Relaxed crystal structures

Hg3CoO2F6 (R-3m), relaxed in r2SCAN+rVV10:
{"group": "R-3m", "cell": {"a": 7.152, "c": 10.904}, "sites": [["Hg", "9d", 0.5, 0, 0.5], ["Co", "3b", 0, 0, 0.5], ["O", "6c", 0, 0, 0.1538], ["F", "18h", 0.1179, 0.8821, 0.5954]]}

HgCoF5 (P-1), relaxed in r2SCAN+rVV10:
{"group": "P-1", "cell": {"a": 5.014, "b": 5.416, "c": 7.453, "alpha": 107.58, "beta": 111.06, "gamma": 75.52}, "sites": [["Co", "1a", 0, 0, 0], ["Co", "1b", 0, 0, 0.5], ["Hg", "2i", 0.4133, 0.519, 0.2327], ["F", "2i", 0.0255, 0.91, 0.2255], ["F", "2i", 0.8127, 0.3385, 0.0704], ["F", "2i", 0.347, 0.1111, 0.125], ["F", "2i", 0.7567, 0.3363, 0.4886], ["F", "2i", 0.687, 0.8354, 0.406]]}
